Relaxed structures: amorphous SiO2/HfO2 with an oxide layer of 50% Ga and 50% Te

Each slab has the added oxide between SiO2 below and HfO2 above. Learned potentials melted, quenched and relaxed it. DFT then relaxed only its middle, for up to 12 steps.

A slab (Ga4Hf24O110Si24Te4), relaxed in r2SCAN:
166
Lattice="10.5 0 0 0 10.5 0 0 0 29" pbc="T T F"
O 1.528 5.65 5.104
O 10.086 7.745 5.203
O 4.692 8.739 5.245
O 2.357 2.89 5.305
O 7.409 8.107 5.292
O 2.846 0.21 5.353
O 0.362 1.265 5.379
O 3.949 4.829 5.729
O 2.122 8.178 5.724
Si 0.961 7.053 5.785
O 8.904 10.155 5.773
Si 1.901 1.433 5.867
Si 2.369 4.428 5.859
Si 8.849 8.543 5.925
O 8.444 2.309 6.005
O 6.804 4.389 6.018
Si 3.306 9.261 5.951
Si 5.981 8.136 6.055
Si 9.491 1.085 6.225
Si 5.364 5.053 6.499
O 5.612 6.641 6.538
Si 8.04 3.655 6.828
O 9.398 4.539 7.08
O 1.598 4.3 7.314
O 0.579 6.617 7.303
O 6.166 9.104 7.363
O 1.927 1.31 7.5
O 8.875 8.168 7.499
O 3.611 9.394 7.551
O 9.86 1.13 7.812
Si 0.256 5.11 7.818
O 5.057 4.369 7.93
O 0.766 9.276 7.968
O 7.438 3.297 8.305
Si 10.27 8.182 8.345
Si 4.966 9.235 8.442
Si 0.757 1.27 8.617
O 4.724 7.873 9.337
O 0.631 2.813 9.375
Si 4.976 3.874 9.432
O 0.3 5.226 9.415
O 4.864 2.282 9.512
O 8.299 5.383 9.5
O 5.225 10.344 9.529
Si 7.67 3.929 9.767
O 10.043 7.494 9.77
O 0.829 0.411 9.997
O 3.731 4.569 10.104
O 6.222 4.28 10.402
Si 9.499 6.045 10.397
Si 5.143 1.077 10.531
O 8.352 2.803 10.712
Si 0.473 3.714 10.806
Si 4.216 7.824 10.866
O 3.073 6.737 11.161
O 6.566 1.022 11.289
O 3.447 9.156 11.293
Si 3.103 5.159 11.436
Si 0.33 0.85 11.478
O 9.849 4.825 11.462
O 8.475 7.006 11.481
O 3.929 1.094 11.634
O 1.756 4.377 11.578
O 9.229 0.478 11.705
Si 8.013 1.582 11.736
O 0.346 2.413 11.838
O 5.588 7.595 11.766
Si 3.065 10.365 12.261
O 1.452 0.087 12.416
Te 7.058 6.776 12.622
O 3.98 4.993 12.856
O 7.773 2.087 13.262
O 7.465 8.293 13.613
O 3.602 10.04 13.774
O 3.12 7.401 13.977
Te 3.554 5.668 14.603
O 1.859 4.921 14.708
Si 7.405 1.661 14.771
O 5.846 1.467 15.079
Te 2.57 9.037 15.117
O 8.368 0.381 15.204
O 0.715 1.755 15.309
O 9.514 7.016 15.34
Hf 8.519 8.691 15.295
O 8.014 2.88 15.708
Ga 1.448 3.354 15.653
Ga 4.343 1.354 16.106
Ga 9.953 0.891 16.236
O 3.267 2.943 16.227
O 3.578 10.183 16.32
O 10.193 9.498 16.415
Ga 9.412 5.745 16.578
O 3.051 7.781 16.552
O 7.178 8.35 16.595
O 0.005 4.228 16.662
O 7.568 5.276 16.698
Te 7.219 3.555 17.352
O 9.504 1.645 17.874
O 4.866 1.67 17.88
O 5.158 4.517 18.168
O 1.681 9.993 18.222
O 1.76 2.113 18.284
O 1.957 4.619 18.331
O 9.444 6.886 18.285
Hf 10.495 8.826 18.347
Hf 3.552 3.193 18.419
Hf 3.294 8.734 18.352
O 5.207 9.534 18.416
Hf 6.978 8.671 18.526
O 8.655 9.72 18.515
Hf 0.195 3.336 18.583
O 8.704 4.045 18.587
O 1.478 7.598 18.982
O 3.877 7.019 19.359
O 6.945 6.943 19.478
O 7.021 1.765 19.604
Hf 5.293 0.707 19.729
Hf 1.77 0.774 19.837
Hf 8.766 0.843 19.774
Hf 5.317 5.656 19.784
Hf 8.623 5.691 19.798
Hf 2.027 5.907 19.794
O 3.592 1.909 20.042
O 10.488 2.005 20.182
O 0.077 4.898 20.163
O 0.035 9.846 20.21
O 3.398 9.852 20.225
O 3.59 4.578 20.298
O 6.946 9.831 20.321
O 7.002 4.611 20.354
O 1.766 0.546 21.921
O 5.267 0.545 21.923
O 8.769 0.547 21.922
O 1.769 5.794 21.921
O 5.268 5.795 21.918
O 8.767 5.797 21.92
O 1.772 3.269 22.117
O 5.27 3.268 22.118
O 8.77 3.27 22.116
O 1.774 8.52 22.119
O 5.27 8.518 22.119
O 8.77 8.52 22.117
Hf 0.021 4.383 22.403
Hf 3.521 4.383 22.405
Hf 7.02 4.384 22.404
Hf 0.022 9.633 22.405
Hf 3.523 9.633 22.408
Hf 7.02 9.634 22.407
Hf 1.77 1.797 23.506
Hf 5.27 1.798 23.507
Hf 8.771 1.798 23.506
Hf 1.771 7.047 23.505
Hf 5.27 7.046 23.505
Hf 8.769 7.048 23.505
O 0.02 0.501 23.878
O 3.518 0.505 23.878
O 7.02 0.505 23.878
O 0.02 2.943 23.928
O 3.521 2.946 23.935
O 7.021 2.945 23.932
O 0.019 5.752 23.875
O 3.522 5.754 23.875
O 7.018 5.754 23.875
O 0.021 8.191 23.928
O 3.521 8.195 23.937
O 7.02 8.195 23.933

A slab (Ga4Hf24O110Si24Te4), relaxed in r2SCAN:
166
Lattice="10.5 0 0 0 10.5 0 0 0 29" pbc="T T F"
O 2.196 9.582 5.038
O 3.457 1.497 5.177
O 4.907 9.695 5.196
O 2.229 6.995 5.323
O 3.56 4.339 5.42
O 10.252 8.343 5.553
Si 3.481 10.419 5.608
Si 1.383 8.343 5.757
O 7.583 8.795 5.808
Si 3.714 2.834 6.107
Si 2.72 5.62 6.087
O 10.402 2.577 6.318
Si 6.082 9.27 6.273
O 9.355 0.16 6.393
O 1.267 4.969 6.407
Si 9.071 9.065 6.464
O 5.261 2.635 6.627
O 6.335 0.138 7.088
Si 0.986 3.529 7.082
O 5.471 8.047 7.137
Si 9.438 1.567 7.174
O 2.467 2.821 7.204
O 3.37 10.364 7.248
O 7.912 2.169 7.327
O 3.667 6.087 7.333
Si 6.341 1.71 7.443
O 1.453 8.596 7.363
Si 4.519 7.212 8.146
O 9.073 8.654 8.053
Si 2.511 9.425 8.266
O 0.241 3.894 8.455
O 10.253 1.353 8.568
O 9.43 6.233 8.793
O 8.206 3.969 8.868
O 3.45 8.221 8.857
O 6.129 2.273 8.993
Si 9.589 4.697 9.189
O 5.208 6.313 9.266
Si 9.411 7.728 9.396
O 1.673 10.249 9.387
Si 7.115 3.282 9.806
Si 0.408 0.696 9.897
O 0.346 7.712 10.26
O 8.3 8.06 10.523
O 6.513 4.607 10.556
Si 5.111 5.391 10.584
O 4.062 4.129 10.747
O 9.937 4.529 10.727
O 9.728 10.488 10.73
O 1.098 1.858 10.83
O 6.452 10.318 10.958
O 7.729 2.507 11.102
O 4.368 1.355 11.157
Ga 8.13 9.755 11.189
O 4.195 9.118 11.73
Si 5.085 0.003 11.768
Si 4.264 2.86 11.786
O 4.915 6.443 11.8
Si 0.834 7.439 11.784
O 2.422 7.158 11.874
Si 9.92 4.655 12.3
Si 3.914 7.63 12.333
Si 1.348 2.249 12.384
O 0.024 6.183 12.548
Si 7.34 3.136 12.561
O 5.662 3.216 12.632
O 2.88 2.792 12.664
O 0.561 8.785 12.662
O 8.371 4.43 12.844
O 0.365 3.462 12.875
O 1.074 0.897 13.242
O 7.851 9.58 13.219
O 5.258 0.344 13.358
O 7.756 2.062 13.682
Si 0.909 9.899 13.81
O 4.141 7.578 13.948
Te 8.538 7.989 14.031
O 6.967 6.979 14.077
Hf 6.769 0.642 14.565
O 2.24 9.475 14.617
Ga 5.32 6.438 14.736
O 10.148 9.692 14.814
O 5.225 4.675 15.134
O 5.691 1.986 15.737
O 0.609 4.733 15.723
O 8.221 8.608 15.804
O 5.628 9.765 15.771
Te 4.212 3.287 15.941
Hf 3.632 9.792 15.935
O 0.394 1.313 16.184
O 7.867 0.844 16.44
O 2.919 6.157 16.352
Te 9.338 4.008 16.533
Te 1.051 6.402 16.505
O 5.489 7.055 16.52
O 3.081 0.955 16.644
Ga 6.572 8.483 16.638
Hf 9.644 10.374 16.701
O 9.148 5.876 16.968
Ga 4.023 6.903 17.637
Hf 1.499 1.815 17.747
O 2.72 3.45 17.691
O 5.107 3.419 17.657
O 3.582 8.747 17.703
Hf 6.605 1.887 17.771
O 7.783 3.643 17.827
O 10.347 8.704 17.862
O 10.49 3.45 17.95
O 7.503 8.891 18.127
O 0.965 6.041 18.364
O 10.315 0.694 18.522
Hf 8.814 7.259 18.571
O 5.347 0.453 18.754
O 7.082 6.317 18.817
O 4.003 5.915 19.097
O 7.735 1.218 19.224
O 2.215 0.553 19.255
Hf 3.86 4.048 19.348
Hf 0.458 9.691 19.622
Hf 3.786 9.782 19.581
Hf 0.27 4.574 19.712
Hf 7.482 4.62 19.709
Hf 7.099 9.981 19.747
O 9.285 5.954 19.955
O 5.727 3.534 20.103
O 2.124 8.636 20.139
O 9.049 8.816 20.136
O 2.008 3.539 20.153
O 9.141 3.477 20.229
O 5.481 8.779 20.193
O 0.34 4.653 21.816
O 3.839 4.652 21.817
O 7.342 4.654 21.816
O 0.34 9.901 21.798
O 3.837 9.9 21.797
O 7.339 9.901 21.799
O 0.342 2.13 22.007
O 3.844 2.127 22.006
O 7.343 2.129 22.008
O 0.34 7.375 21.999
O 3.842 7.375 22
O 7.341 7.375 21.999
Hf 2.093 3.244 22.302
Hf 5.593 3.244 22.303
Hf 9.092 3.245 22.302
Hf 2.091 8.492 22.282
Hf 5.592 8.492 22.282
Hf 9.092 8.491 22.282
Hf 0.342 0.655 23.385
Hf 3.842 0.653 23.385
Hf 7.343 0.655 23.387
Hf 0.341 5.911 23.395
Hf 3.841 5.912 23.396
Hf 7.341 5.911 23.397
O 5.59 9.866 23.749
O 2.093 1.805 23.822
O 5.594 1.804 23.824
O 9.092 1.804 23.824
O 2.089 4.619 23.771
O 5.591 4.62 23.771
O 9.09 4.619 23.771
O 2.09 7.061 23.816
O 5.591 7.062 23.817
O 9.091 7.061 23.817
O 2.092 9.867 23.75
O 9.094 9.864 23.75

A slab (Ga4Hf24O110Si24Te4), relaxed in r2SCAN:
166
Lattice="10.5 0 0 0 10.5 0 0 0 29" pbc="T T F"
O 2.8 1.732 5.022
O 3.78 4.45 5.116
O 2.109 9.531 5.255
O 5.702 6.305 5.37
O 2.849 6.98 5.447
Si 3.501 2.99 5.805
Si 4.111 5.93 5.766
O 8.087 7.658 5.841
Si 2.239 0.499 5.953
Si 1.842 8.138 6.096
O 8.111 5.045 6.243
Si 7.133 6.383 6.243
O 0.204 7.961 6.153
O 4.866 2.257 6.295
O 0.777 1.049 6.38
O 9.102 10.183 6.358
Si 9.228 8.556 6.61
O 8.94 2.442 6.668
Si 9.775 1.052 6.967
O 2.535 3.349 7.069
O 3.264 0.193 7.234
Si 8.142 3.76 7.268
O 4.159 5.885 7.39
O 6.579 3.515 7.546
O 2.259 8.384 7.665
Si 5.511 2.351 7.769
O 6.653 6.576 7.785
O 4.837 8.443 7.799
Si 3.508 9.333 8.128
Si 5.133 6.892 8.233
O 8.918 8.432 8.201
O 6.283 1.079 8.415
O 9.939 0.973 8.587
Si 2.794 3.078 8.638
O 4.367 2.756 8.838
O 8.663 4.085 8.779
O 1.925 1.775 9.043
O 2.424 4.328 9.572
Si 0.515 1.42 9.735
Si 8.462 8.753 9.705
O 3.671 9.682 9.726
O 4.84 6.587 9.777
Si 6.846 0.968 9.927
O 7.797 10.203 9.871
Si 7.896 3.877 10.213
O 7.625 2.291 10.403
O 0.006 2.784 10.411
O 6.425 4.559 10.378
O 7.368 7.743 10.367
O 9.76 8.725 10.637
O 0.733 0.301 10.88
O 5.555 0.764 10.861
Si 5.294 5.568 10.949
Si 4.478 10.083 11.106
Si 2.565 4.223 11.184
O 8.886 4.439 11.4
O 2.718 2.675 11.628
O 3.935 4.971 11.607
Si 10.344 3.751 11.682
Si 10.27 9.808 11.744
O 1.141 4.763 11.777
Si 6.656 7.866 11.841
O 5.362 8.872 11.755
O 5.984 6.406 12.145
O 3.446 0.181 12.216
O 9.082 0.19 12.426
Si 3.208 1.685 12.821
O 0.376 8.857 12.908
O 10.334 2.873 13.019
O 7.711 8.116 13.023
O 4.565 2.294 13.414
Ga 9.436 8 13.68
O 2.029 1.679 13.95
Ga 8.806 0.413 14.192
O 9.946 6.405 14.342
Si 0.601 2.366 14.351
O 7.005 0.855 14.579
Ga 5.674 2.206 14.781
O 8.594 3.994 14.826
Te 7.166 5.17 14.789
O 10.159 1.264 15.074
O 9.092 9.232 15.1
Te 2.402 7.542 15.329
O 0.806 3.638 15.35
O 5.968 3.889 15.452
Hf 10.087 5.145 15.804
O 1.521 9.077 16.005
Te 6.256 10.097 16.115
O 5.025 1.122 16.173
O 4.027 7.231 16.214
O 8.026 6.005 16.298
O 1.269 6.384 16.35
Ga 10.233 9.343 16.536
O 7.833 0.144 16.943
Te 1.369 1.718 17.791
O 3.095 2.77 17.866
O 9.652 2.809 17.904
O 9.879 8.003 17.853
O 10.189 0.116 18.008
O 9.941 5.408 17.997
O 6.359 7.777 17.997
O 5.596 10.132 17.992
O 2.689 0.335 18.236
O 6.45 2.328 18.234
O 6.273 5.303 18.239
O 2.867 5.428 18.234
Hf 7.974 6.58 18.345
O 2.76 7.936 18.273
Hf 4.593 1.414 18.42
Hf 8.292 1.474 18.431
Hf 4.538 6.718 18.361
Hf 1.172 6.641 18.498
O 1.155 2.703 19.46
Hf 2.946 4.03 19.634
Hf 9.833 4 19.58
Hf 6.312 9.11 19.642
Hf 6.372 3.901 19.667
Hf 2.747 9.337 19.706
Hf 9.899 9.258 19.664
O 8.124 8.061 19.787
O 4.607 2.829 19.899
O 4.62 8.053 19.897
O 8.099 0.101 19.965
O 8.181 2.844 19.996
O 8.173 5.35 20.007
O 0.964 7.997 19.972
O 4.553 0.13 20.108
O 1.073 5.234 20.08
O 4.573 5.352 20.11
O 1.054 10.491 20.204
O 2.838 4.176 21.768
O 6.338 4.175 21.77
O 9.838 4.176 21.772
O 2.839 9.424 21.769
O 6.338 9.425 21.77
O 9.837 9.426 21.768
O 2.838 1.452 21.965
O 6.339 1.452 21.966
O 9.838 1.453 21.966
O 2.838 6.702 21.967
O 6.34 6.702 21.966
O 9.839 6.704 21.963
Hf 1.087 0.34 22.251
Hf 4.588 0.339 22.253
Hf 8.087 0.341 22.253
Hf 1.088 5.59 22.254
Hf 4.588 5.59 22.254
Hf 8.089 5.589 22.254
Hf 2.839 2.925 23.352
Hf 6.338 2.927 23.354
Hf 9.839 2.925 23.354
Hf 2.839 8.176 23.354
Hf 6.34 8.174 23.353
Hf 9.839 8.175 23.352
O 1.091 4.22 23.726
O 4.584 4.22 23.727
O 8.085 4.221 23.728
O 1.087 9.47 23.724
O 4.588 9.47 23.727
O 8.087 9.47 23.726
O 1.087 1.779 23.777
O 4.588 1.779 23.778
O 8.089 1.781 23.779
O 1.087 7.029 23.779
O 4.589 7.029 23.778
O 8.091 7.029 23.779

A slab (Ga4Hf24O110Si24Te4), relaxed in r2SCAN:
166
Lattice="10.5 0 0 0 10.5 0 0 0 30" pbc="T T F"
O 2.996 5.014 5.416
O 5.366 3.873 5.817
O 5.246 6.572 5.757
Si 4.455 5.193 6.119
O 0.257 4.085 6.38
O 7.318 8.254 6.351
Si 1.819 4.564 6.484
O 7.016 1.911 6.556
O 10.146 8.079 6.705
Si 5.887 7.631 6.842
O 3.101 0.407 6.937
O 2.465 3.141 7.005
Si 5.922 2.995 7.077
O 1.563 6.036 7.147
O 4.772 8.794 7.094
Si 8.675 8.676 7.189
O 8.685 10.321 7.238
O 2.119 8.527 7.523
Si 8.118 1.306 7.59
Si 0.922 7.451 7.586
Si 3.167 1.871 7.685
O 9.255 2.443 7.701
Si 3.418 9.474 7.67
O 4.739 2.2 7.833
Si 10.026 3.853 7.834
O 4.248 5.209 7.777
O 6.521 4.073 8.168
O 9.201 5.213 8.234
O 6.17 6.789 8.215
O 8.483 7.932 8.615
Si 5.619 5.339 8.687
O 7.323 1.287 9.004
O 0.644 3.569 8.988
O 2.486 1.594 9.141
Si 9.276 6.598 9.133
O 0.328 7.123 9.08
O 3.622 9.763 9.273
Si 1.356 2.453 9.956
O 5.519 5.33 10.264
O 0.243 1.344 10.412
Si 7.235 0.546 10.461
O 8.704 6.273 10.596
O 5.95 10.036 10.576
Si 4.291 10.261 10.649
O 8.662 10.329 10.851
O 4.16 1.318 10.998
O 3.133 5.742 11.124
O 1.968 3.214 11.238
Si 10.077 0.376 11.511
O 7.014 1.768 11.585
Si 4.652 5.397 11.616
O 0.422 5.495 11.617
Si 9.323 5.457 11.847
O 3.394 9.433 11.782
O 8.761 3.98 11.944
O 0.67 9.732 11.973
Ga 5.21 2.256 12.085
Si 1.886 5.882 12.139
O 4.929 4.009 12.402
O 5.083 6.679 12.518
O 1.796 7.432 12.638
Si 2.041 9.042 12.575
Ga 8.347 2.463 12.786
O 9.649 1.188 12.853
O 8.952 6.32 13.183
Te 1.714 2.999 13.322
O 2.256 4.843 13.369
O 5.619 9.138 13.536
O 5.188 1.344 13.644
Si 5.351 7.558 13.839
O 2.127 9.409 14.19
O 0.169 3.719 14.333
Si 5.566 0.014 14.398
O 7.603 2.64 14.462
O 6.703 6.968 14.478
Si 8.177 6.381 14.589
O 2.948 2.627 14.761
O 4.172 7.469 14.939
Te 10.247 8.736 14.981
O 7.034 0.209 15.09
O 8.086 5.017 15.422
Te 6.495 3.699 15.538
O 9.089 7.373 15.52
O 4.362 10.306 15.545
Hf 3.058 8.774 15.929
O 9.369 9.97 16.141
Te 10.141 3.604 16.177
O 0.982 8.276 16.334
Hf 3.257 1.518 16.355
O 5.208 2.196 16.421
Si 7.744 10.175 16.421
O 1.123 2.405 16.748
O 0.431 5.237 16.72
O 6.944 8.836 16.768
O 7.29 3.365 17.223
O 2.339 10.277 17.176
O 7.656 0.595 17.776
O 4.107 8.036 17.949
O 3.16 2.119 18.309
Hf 6.026 2.087 18.35
O 9.677 7.512 18.325
O 4.997 0.301 18.383
O 9.908 3.587 18.396
Hf 5.923 8.964 18.438
Hf 0.66 8.961 18.492
O 10.412 0.403 18.567
O 5.108 3.968 18.578
Ga 0.541 5.616 18.569
O 6.631 7.081 18.742
Hf 0.95 2.263 18.821
O 1.666 7.08 18.868
O 1.777 4.273 19.15
Ga 5.904 5.491 19.151
Hf 8.771 0.362 19.783
O 7.521 2.122 19.785
Hf 8.474 7.321 19.84
Hf 3.345 7.607 19.788
O 7.503 9.229 19.777
O 2.203 9.368 19.8
Hf 3.523 0.461 19.856
Hf 3.49 3.642 19.871
Hf 8.701 3.755 19.95
O 7.444 5.292 20.12
O 9.978 5.608 20.214
O 4.362 5.721 20.239
O 4.865 2.053 20.334
O 4.728 9.096 20.34
O 9.973 9.075 20.312
O 2.195 1.948 20.425
O 10.009 2.102 20.409
O 3.583 0.356 21.99
O 8.834 0.357 21.979
O 3.585 3.835 21.988
O 8.835 3.834 21.981
O 3.597 7.345 21.985
O 8.848 7.345 21.976
O 0.864 0.347 22.186
O 6.112 0.347 22.185
O 0.865 3.84 22.186
O 6.114 3.84 22.185
O 0.875 7.343 22.176
O 6.123 7.344 22.173
Hf 4.996 2.094 22.476
Hf 10.248 2.093 22.469
Hf 5.008 5.593 22.467
Hf 10.261 5.591 22.463
Hf 5.008 9.095 22.469
Hf 10.261 9.094 22.461
Hf 2.338 0.345 23.577
Hf 7.591 0.346 23.568
Hf 2.34 3.84 23.576
Hf 7.591 3.84 23.569
Hf 2.346 7.342 23.57
Hf 7.598 7.343 23.561
O 8.885 2.095 23.948
O 3.642 5.593 23.94
O 8.893 5.592 23.931
O 3.642 9.096 23.941
O 8.893 9.097 23.93
O 1.19 2.093 23.999
O 3.634 2.096 23.958
O 6.443 2.095 23.998
O 1.201 5.596 23.994
O 6.453 5.598 23.989
O 1.2 9.09 23.992
O 6.454 9.091 23.991

A slab (Ga4Hf24O110Si24Te4), relaxed in r2SCAN:
166
Lattice="10.5 0 0 0 10.5 0 0 0 30" pbc="T T F"
O 10.183 8.895 5.47
O 0.717 1.18 5.693
O 9.416 6.224 5.741
O 10.373 3.712 5.819
O 7.665 4.291 6.09
O 4.187 0.811 6.188
O 5.076 3.48 6.233
Si 9.2 7.764 6.236
Si 0.645 10.102 6.165
O 7.568 8.087 6.289
O 2.205 9.547 6.321
O 2.51 2.918 6.369
Si 9.216 4.729 6.394
Si 0.905 2.618 6.495
O 4.89 8.663 6.643
Si 3.995 2.358 6.761
Si 6.223 4.49 6.838
O 5.842 6.102 6.8
Si 3.746 9.859 6.861
Si 6.169 7.696 7.098
O 10.27 10.38 7.498
O 9.73 7.758 7.77
O 9.373 4.705 8.025
O 0.59 2.769 8.115
O 4.166 2.169 8.382
O 6.368 3.982 8.366
Si 9.988 9.17 8.512
O 3.679 10.112 8.481
O 6.127 0.39 8.663
O 6.428 7.874 8.722
Si 10.389 3.931 9.037
Si 4.596 0.791 9.144
O 0.977 9.071 9.132
O 8.571 9.499 9.189
O 0.992 5.08 9.376
Si 7.458 0.14 9.673
Si 5.84 4.316 9.835
O 8.205 1.59 9.931
O 4.258 4.599 10.187
O 6.75 5.58 10.192
Si 6.509 7.184 10.217
O 10.076 3.195 10.41
O 4.42 1.111 10.696
Si 1.179 8.745 10.736
O 6.163 3.07 10.814
Si 1.116 5.709 10.84
O 1.677 7.204 10.844
O 5.072 7.309 11.011
O 7.724 7.663 11.147
O 6.959 10.261 11.143
Si 8.929 2.351 11.173
O 2.343 9.666 11.429
O 10.132 5.69 11.497
O 10.304 8.965 11.543
Si 5.186 2.137 11.689
Si 3.645 4.455 11.701
O 2.071 4.752 11.732
O 8.36 3.65 12.09
O 4.913 9.6 12.051
O 9.475 1.341 12.282
O 3.961 2.986 12.33
Si 9.273 4.878 12.564
Si 4.787 6.988 12.586
O 4.392 5.436 12.729
Ga 9.506 10.105 12.69
Si 6.307 10.266 12.73
O 6.075 1.415 12.825
Ga 7.661 7.624 12.949
Te 3.356 9.617 13.059
O 3.426 7.747 13.2
O 7.763 9.533 13.299
O 8.597 6.062 13.509
O 6.013 7.293 13.552
O 10.29 4.374 13.806
O 10.425 9.866 14.286
O 5.425 10.002 14.297
O 0.563 7.304 14.797
Te 10.096 5.712 15.173
O 8.72 7.96 15.268
Si 10.205 8.676 15.307
O 1.376 5.003 15.722
Te 1.51 3.137 16.034
Ga 5.404 10.284 16.071
O 6.194 6.739 16.384
O 5.841 1.573 16.488
Te 7.508 2.349 16.577
Ga 7.57 7.865 16.631
O 10.491 9.074 16.84
O 3.824 9.846 16.877
O 6.869 9.538 16.989
O 3.002 3.241 17.102
O 6.9 4.023 17.07
O 0.142 3.24 17.34
O 3.686 5.958 17.275
Si 5.105 6.613 17.514
O 8.223 7.675 18.406
O 7.88 2.168 18.474
O 5.098 7.966 18.515
Hf 3.478 4.465 18.694
O 1.891 8.237 18.748
Hf 3.46 9.561 18.743
O 1.667 0.279 18.755
O 1.633 5.551 18.824
O 5.529 5.587 18.803
Hf 0.154 9.358 18.782
O 5.314 0.048 19.026
O 8.79 4.999 19.018
O 8.795 10.285 18.979
Hf 6.997 9.348 19.067
Hf 6.929 4.04 19.22
Hf 0.198 4.197 19.212
O 4.962 3.119 19.337
O 2.095 3.203 19.648
O 10.351 7.882 20.184
Hf 8.691 1.321 20.344
O 10.246 2.59 20.302
Hf 8.666 6.67 20.251
Hf 1.779 6.921 20.31
Hf 1.589 1.449 20.396
Hf 5.362 1.473 20.412
Hf 5.173 6.905 20.463
O 6.948 7.951 20.569
O 3.562 8.111 20.587
O 3.458 0.567 20.743
O 7.105 2.664 20.71
O 3.535 5.498 20.681
O 0.008 0.131 20.835
O 7.001 0.132 20.843
O 6.966 5.41 20.846
O 0.024 5.465 20.866
O 1.735 1.358 22.49
O 5.234 1.356 22.491
O 8.741 1.361 22.492
O 1.733 6.608 22.489
O 5.238 6.605 22.486
O 8.745 6.61 22.49
O 1.731 4.081 22.687
O 5.234 4.078 22.683
O 8.735 4.081 22.683
O 1.736 9.331 22.69
O 5.235 9.328 22.684
O 8.737 9.331 22.689
Hf 3.482 5.193 22.969
Hf 6.983 5.193 22.971
Hf 10.484 5.198 22.973
Hf 3.484 10.444 22.975
Hf 6.984 10.443 22.976
Hf 10.486 10.446 22.976
Hf 1.731 2.608 24.076
Hf 5.231 2.607 24.075
Hf 8.734 2.61 24.076
Hf 1.735 7.857 24.075
Hf 5.235 7.854 24.073
Hf 8.738 7.859 24.078
O 3.483 1.311 24.448
O 6.98 1.312 24.447
O 10.485 1.316 24.449
O 3.486 6.559 24.442
O 6.986 6.561 24.442
O 10.485 6.564 24.449
O 3.483 3.753 24.497
O 6.983 3.754 24.498
O 10.481 3.758 24.502
O 3.487 9.001 24.5
O 6.983 9.003 24.501
O 10.487 9.007 24.506
